Relaxed surfaces of GaAlN2 (P-4m2)

Miller indices refer to the conventional cell with roughly a = 3.1 Å, c = 22.1 Å. A slab's termination, or an adsorbate's site, needn't be the most stable one. Unless it was free, the lattice is the bulk crystal's, which may come from another functional.

A (100) slab (20 Al, 20 Ga and 40 N atoms), relaxed in r2SCAN with the first 40 atoms held:
80
Lattice="3.137 0 0 0 22.1432 0 0 0 24.9194" pbc="T T F"
Ga 0 0 10.107
N 1.568 1.141 10.107
Ga 0 4.564 10.107
N 1.568 5.716 10.107
Al 0 8.923 10.107
N 1.568 9.997 10.107
Al 0 13.22 10.107
N 1.568 14.295 10.107
Ga 0 17.579 10.107
N 1.568 18.722 10.107
Ga 1.568 2.281 11.675
N 0 3.421 11.675
Al 1.568 6.776 11.675
N 0 7.849 11.675
Al 1.568 11.072 11.675
N 0 12.146 11.675
Al 1.568 15.367 11.675
N 0 16.427 11.675
Ga 1.568 19.862 11.675
N 0 21.003 11.675
Ga 0 0 13.244
N 1.568 1.141 13.244
Ga 0 4.564 13.244
N 1.568 5.716 13.244
Al 0 8.923 13.244
N 1.568 9.997 13.244
Al 0 13.22 13.244
N 1.568 14.295 13.244
Ga 0 17.579 13.244
N 1.568 18.722 13.244
Ga 1.568 2.281 14.812
N 0 3.421 14.812
Al 1.568 6.776 14.812
N 0 7.849 14.812
Al 1.568 11.072 14.812
N 0 12.146 14.812
Al 1.568 15.367 14.812
N 0 16.427 14.812
Ga 1.568 19.862 14.812
N 0 21.003 14.812
N 1.568 1.124 6.91
N 1.568 18.708 6.913
N 1.568 5.696 6.989
N 1.568 9.939 7.024
N 1.568 14.219 7.022
Ga 0 0.199 7.138
Ga 0 4.762 7.157
Al 0 9.104 7.185
Al 0 13.389 7.185
Ga 0 17.782 7.15
Ga 1.568 2.269 8.47
N 0 3.395 8.505
Al 1.568 6.783 8.512
N 0 7.825 8.544
Al 1.568 11.072 8.512
N 0 12.117 8.547
Al 1.568 15.367 8.492
N 0 16.417 8.51
Ga 1.568 19.857 8.47
N 0 20.986 8.503
N 1.568 1.129 16.421
Ga 0 4.559 16.43
N 1.568 5.685 16.385
Al 0 8.926 16.409
N 1.568 9.974 16.378
Al 0 13.228 16.408
N 1.568 14.279 16.379
N 1.568 18.705 16.419
Ga 0 -0.002 16.451
Ga 0 17.571 16.454
Al 1.568 6.96 17.742
Al 1.568 11.257 17.73
Ga 1.568 2.495 17.777
Al 1.568 15.547 17.75
Ga 1.568 20.067 17.776
N 0 7.795 17.898
N 0 12.093 17.894
N 0 3.425 18.005
N 0 16.368 17.969
N 0 20.992 18.008

A (1 1 10) slab (35 Al, 35 Ga and 70 N atoms), relaxed in r2SCAN:
140
Lattice="4.4363 0 0 0 31.3424 0 0 0 23.5982" pbc="T T F"
N 3.368 17.211 6.944
N 3.36 20.403 6.938
N 3.372 14.02 6.972
N 3.346 23.587 6.977
N 3.433 10.804 7.052
N 3.34 26.755 7.144
N 3.416 7.706 7.211
Ga 4.263 12.429 7.22
Ga 4.261 15.619 7.181
Ga 4.254 18.809 7.162
Ga 4.246 21.996 7.18
N 3.389 29.809 7.218
N 3.393 1.543 7.253
N 3.401 4.621 7.258
Al 4.285 9.257 7.326
Ga 4.241 25.166 7.264
Al 4.265 0.002 7.41
Al 4.271 3.079 7.432
Al 4.279 6.162 7.411
Al 4.263 28.267 7.361
Ga 2.244 17.224 8.525
Ga 2.237 20.408 8.52
N 1.171 9.247 8.635
Ga 2.253 10.851 8.587
N 1.165 12.447 8.611
Ga 2.25 14.039 8.556
N 1.157 15.631 8.575
N 1.151 18.815 8.555
N 1.143 21.997 8.571
Ga 2.23 23.589 8.571
Al 2.223 26.707 8.636
Al 2.234 1.528 8.71
Al 2.24 4.614 8.714
N 1.154 6.16 8.737
Al 2.248 7.702 8.659
N 1.127 25.175 8.669
N 1.131 28.245 8.691
Al 2.229 29.787 8.674
N 1.139 31.329 8.734
N 1.145 3.072 8.757
N 3.354 7.677 10.238
N 3.361 10.874 10.231
Ga 0.039 12.464 10.228
N 3.361 14.056 10.195
Ga 0.035 15.648 10.196
N 3.356 17.238 10.163
Ga 0.029 18.83 10.175
N 3.349 20.42 10.156
Ga 0.021 22.013 10.192
N 3.341 23.607 10.215
Al 0.013 25.14 10.224
N 3.335 26.68 10.218
N 3.34 1.511 10.297
Al 0.016 3.053 10.318
N 3.347 4.599 10.303
Al 0.024 6.14 10.296
Ga 0.032 9.278 10.257
Al 0.007 28.223 10.253
N 3.336 29.766 10.26
Al 0.011 31.309 10.294
Al 2.237 1.49 11.836
N 1.13 3.034 11.846
Al 2.244 4.575 11.844
N 1.138 6.111 11.818
Ga 2.255 7.707 11.84
N 1.146 9.302 11.84
Ga 2.263 10.892 11.83
N 1.151 12.484 11.816
Ga 2.266 14.074 11.799
N 1.151 15.665 11.782
Ga 2.263 17.256 11.768
N 1.146 18.846 11.758
Ga 2.255 20.441 11.758
N 1.138 22.037 11.78
Al 2.244 23.573 11.754
N 1.13 25.114 11.752
Al 2.237 26.659 11.762
N 1.126 28.201 11.778
Al 2.234 29.745 11.799
N 1.126 31.289 11.82
Ga 0.032 18.87 13.341
Al 0.024 22.009 13.302
N 3.347 23.55 13.295
Al 0.016 25.095 13.28
N 3.34 26.638 13.302
Al 0.011 28.182 13.304
N 3.336 29.724 13.338
Al 0.007 31.267 13.345
N 3.335 1.468 13.38
Al 0.013 3.008 13.374
N 3.341 4.541 13.383
Ga 0.021 6.135 13.406
N 3.349 7.729 13.443
Ga 0.029 9.318 13.424
N 3.356 10.91 13.435
Ga 0.035 12.5 13.402
N 3.361 14.092 13.404
Ga 0.039 15.684 13.37
N 3.361 17.275 13.368
N 3.354 20.471 13.36
N 1.145 25.076 14.841
N 1.127 2.973 14.929
Al 2.248 20.446 14.939
N 1.154 21.988 14.862
Al 2.24 23.534 14.884
Al 2.234 26.62 14.888
N 1.139 28.162 14.864
Al 2.229 29.704 14.924
N 1.131 31.246 14.908
Al 2.223 1.442 14.962
Ga 2.23 4.559 15.028
N 1.143 6.151 15.027
N 1.151 9.333 15.044
N 1.157 12.517 15.024
Ga 2.25 14.109 15.042
N 1.165 15.701 14.988
Ga 2.253 17.297 15.011
N 1.171 18.901 14.964
Ga 2.237 7.74 15.078
Ga 2.244 10.924 15.073
Al 4.279 21.986 16.188
Al 4.271 25.069 16.166
Al 4.265 28.147 16.188
Al 4.263 31.224 16.237
Ga 4.241 2.983 16.334
Al 4.285 18.892 16.272
N 3.401 23.527 16.34
N 3.393 26.605 16.346
Ga 4.246 6.152 16.418
Ga 4.254 9.339 16.436
Ga 4.261 12.529 16.417
Ga 4.263 15.719 16.378
N 3.416 20.442 16.388
N 3.389 29.682 16.381
N 3.34 1.393 16.454
N 3.433 17.344 16.547
N 3.346 4.561 16.621
N 3.372 14.128 16.626
N 3.36 7.746 16.66
N 3.368 10.937 16.654

A (201) slab (35 Al, 35 Ga and 70 N atoms), relaxed in r2SCAN with the first 52 atoms held:
140
Lattice="3.137 0 0 0 44.3973 0 0 0 24.8114" pbc="T T F"
Ga 1.568 24.031 10.421
N 0 25.168 10.502
Ga 0 4.109 10.583
N 1.568 5.259 10.664
Al 1.568 28.515 10.739
N 0 29.584 10.815
Al 0 8.457 10.891
N 1.568 9.529 10.967
Al 1.568 32.799 11.043
N 0 33.871 11.118
Al 0 12.744 11.194
N 1.568 13.816 11.27
Al 1.568 37.084 11.346
N 0 38.141 11.421
Ga 0 17.092 11.502
N 1.568 18.232 11.583
Ga 1.568 41.568 11.664
N 0 42.705 11.744
Ga 0 21.645 11.825
N 1.568 22.782 11.905
Ga 1.568 1.721 11.986
N 0 2.859 12.067
Ga 0 26.197 12.147
N 1.568 27.347 12.229
Al 1.568 6.205 12.304
N 0 7.275 12.379
Al 0 30.545 12.455
N 1.568 31.617 12.531
Al 1.568 10.49 12.607
N 0 11.561 12.683
Al 0 34.832 12.759
N 1.568 35.903 12.835
Al 1.568 14.774 12.911
N 0 15.832 12.986
Ga 0 39.18 13.067
N 1.568 40.319 13.148
Ga 1.568 19.258 13.228
N 0 20.396 13.309
Ga 0 43.732 13.389
N 1.568 0.473 13.47
Ga 1.568 23.809 13.551
N 0 24.947 13.631
Ga 0 3.888 13.712
N 1.568 5.037 13.793
Al 1.568 28.293 13.868
N 0 29.363 13.944
Al 0 8.236 14.02
N 1.568 9.307 14.096
Al 1.568 32.578 14.172
N 0 33.649 14.248
Al 0 12.522 14.324
N 1.568 13.594 14.399
N 0 20.835 6.944
N 1.568 0.925 7.111
Ga 1.568 19.93 7.095
Ga 0 0.005 7.257
N 0 25.426 7.303
N 1.568 5.482 7.542
Ga 1.568 24.5 7.46
Ga 0 4.546 7.641
N 0 29.752 7.728
Al 1.568 28.915 7.829
N 1.568 9.695 7.881
Al 0 8.848 7.987
N 0 34.045 8.033
Al 1.568 33.195 8.147
N 1.568 13.966 8.172
N 0 38.328 8.244
Al 0 13.106 8.281
N 1.568 18.374 8.253
Al 1.568 37.464 8.412
Ga 0 17.393 8.528
N 0 42.881 8.457
Ga 0 21.916 8.578
N 1.568 23.008 8.693
Ga 1.568 41.849 8.666
Ga 1.568 1.971 8.756
N 0 3.071 8.876
Ga 0 26.43 8.983
N 1.568 27.538 9.086
Al 1.568 6.443 9.156
N 0 7.476 9.249
Al 0 30.773 9.303
N 1.568 31.816 9.396
Al 1.568 10.707 9.458
N 0 11.757 9.551
Al 0 35.058 9.611
Al 1.568 14.96 9.749
N 1.568 36.121 9.689
N 0 16.043 9.801
Ga 0 39.343 9.889
N 1.568 40.53 9.961
N 0 20.627 10.09
Ga 1.568 19.534 10.172
N 1.568 0.706 10.278
Ga 0 43.987 10.311
Al 1.568 36.924 14.468
N 0 37.945 14.53
Ga 0 16.943 14.657
N 1.568 18.025 14.688
Ga 1.568 41.291 14.888
N 0 42.471 14.853
N 1.568 22.547 15.03
Ga 0 21.385 15.064
Ga 1.568 1.468 15.208
N 0 2.605 15.213
Ga 0 25.958 15.341
N 1.568 27.087 15.352
Al 1.568 5.987 15.467
N 0 7.025 15.495
Al 0 30.329 15.622
N 1.568 31.37 15.652
Al 1.568 10.274 15.772
N 0 11.308 15.796
Al 0 34.653 15.909
N 1.568 35.686 15.932
Al 1.568 14.591 16.088
N 0 15.61 16.119
N 1.568 40.115 16.304
Ga 0 43.674 16.343
Ga 0 39.094 16.413
N 0 20.187 16.467
Ga 1.568 23.782 16.503
N 1.568 0.206 16.646
Ga 1.568 19.198 16.606
Ga 0 3.866 16.666
N 0 24.702 16.805
Al 1.568 28.263 16.802
N 1.568 4.786 16.895
Al 0 8.207 16.947
N 0 29.081 17.012
Al 1.568 32.581 17.083
N 1.568 9.022 17.16
Al 0 12.509 17.24
N 0 33.393 17.297
Al 1.568 36.872 17.386
N 1.568 13.308 17.451
Ga 0 16.906 17.582
N 0 37.637 17.681
N 1.568 17.76 17.9

A (101) slab (20 Al, 20 Ga and 40 N atoms), relaxed in r2SCAN with the first 28 atoms held:
80
Lattice="3.137 0 0 0 22.3643 0 0 0 26.4748" pbc="T T F"
Ga 1.568 1.599 11.309
Al 0 12.65 11.29
N 1.568 13.713 11.441
N 0 2.728 11.469
Al 1.568 6.049 11.939
Ga 0 16.965 11.902
N 0 7.111 12.09
N 1.568 18.097 12.062
Al 1.568 10.302 12.542
Ga 0 21.484 12.542
N 1.568 0.249 12.702
N 0 11.366 12.692
Al 1.568 14.555 13.144
Ga 0 3.639 13.182
N 1.568 4.78 13.344
N 0 15.604 13.293
Al 0 7.955 13.793
Ga 1.568 19.006 13.775
N 1.568 9.018 13.944
N 0 20.135 13.935
Ga 1.568 1.159 14.415
Al 0 12.21 14.396
N 1.568 13.273 14.547
N 0 2.288 14.575
Al 1.568 5.609 15.045
Ga 0 16.525 15.008
N 0 6.671 15.196
N 1.568 17.657 15.168
N 1.568 5.69 7.138
Ga 0 4.755 7.177
N 0 21.016 7.615
Ga 1.568 20.095 7.693
Al 0 8.994 7.834
N 1.568 9.847 7.773
Ga 1.568 2.058 8.171
N 0 3.162 8.264
Al 0 13.218 8.407
N 1.568 14.087 8.358
Al 1.568 6.53 8.824
N 1.568 18.471 8.759
Ga 0 17.463 8.947
N 0 7.543 9.001
Ga 0 21.955 9.332
Al 1.568 10.743 9.418
N 1.568 0.695 9.522
N 0 11.786 9.579
Al 1.568 14.958 10.005
Ga 0 4.09 10.109
N 0 16.038 10.135
N 1.568 5.219 10.218
Al 0 8.403 10.731
Ga 1.568 19.482 10.734
N 0 20.58 10.745
N 1.568 9.463 10.835
Al 1.568 9.874 15.638
Ga 0 21.085 15.691
N 0 10.925 15.768
N 1.568 22.182 15.793
Al 1.568 14.161 16.247
Ga 0 3.156 16.362
N 1.568 4.312 16.419
N 0 15.169 16.369
Al 0 7.516 16.934
N 1.568 8.563 17.024
Ga 1.568 18.539 16.965
N 0 19.673 17.046
Al 0 11.794 17.514
N 1.568 12.82 17.61
Ga 1.568 0.822 17.73
N 0 1.837 17.671
Al 1.568 5.365 17.953
N 0 6.181 18.228
N 1.568 17.163 18.223
Ga 0 16.152 18.307
Al 1.568 9.648 18.547
Ga 0 20.836 18.592
N 0 10.449 18.812
N 1.568 21.685 18.95
Al 1.568 13.882 19.158
N 0 14.628 19.494
